Relaxed crystal structures

CoHF3 (P21/c), relaxed in r2SCAN+U:
{"group": "P2_1/c", "cell": {"a": 5.517, "b": 5.253, "c": 7.32, "beta": 90.05}, "sites": [["Co", "4e", 0.103, 0.2421, 0.4103], ["H", "4e", 0.4162, 0.72, 0.1003], ["F", "4e", 0.0649, 0.0815, 0.1602], ["F", "4e", 0.2262, 0.5806, 0.036], ["F", "4e", 0.4532, 0.1675, 0.8492]]}

CoHF3 (Pnma), relaxed in r2SCAN+U:
{"group": "Pnma", "cell": {"a": 7.447, "b": 3.145, "c": 9.615}, "sites": [["Co", "4c", 0.1852, 0.25, 0.0103], ["F", "4c", 0.9482, 0.25, 0.8998], ["F", "4c", 0.6864, 0.25, 0.0826], ["F", "4c", 0.386, 0.25, 0.1575], ["H", "4c", 0.515, 0.25, 0.1287]]}
